Relaxed crystal structures

Li2CaMgBi2 (P-4m2), relaxed in r2SCAN:
{"group": "P-4m2", "cell": {"a": 4.947, "c": 7.031}, "sites": [["Mg", "1a", 0, 0, 0], ["Li", "1b", 0.5, 0.5, 0], ["Ca", "1c", 0.5, 0.5, 0.5], ["Li", "1d", 0, 0, 0.5], ["Bi", "2g", 0, 0.5, 0.2331]]}

LiSrBi (P4/nmm), relaxed in r2SCAN:
{"group": "P4/nmm", "origin": 2, "cell": {"a": 4.833, "c": 7.547}, "sites": [["Li", "2a", 0.75, 0.25, 0], ["Sr", "2c", 0.25, 0.25, 0.6806], ["Bi", "2c", 0.25, 0.25, 0.2235]]}

LiCaBi (P4/nmm), relaxed in r2SCAN:
{"group": "P4/nmm", "origin": 2, "cell": {"a": 4.602, "c": 7.492}, "sites": [["Li", "2a", 0.75, 0.25, 0], ["Ca", "2c", 0.25, 0.25, 0.6701], ["Bi", "2c", 0.25, 0.25, 0.2367]]}
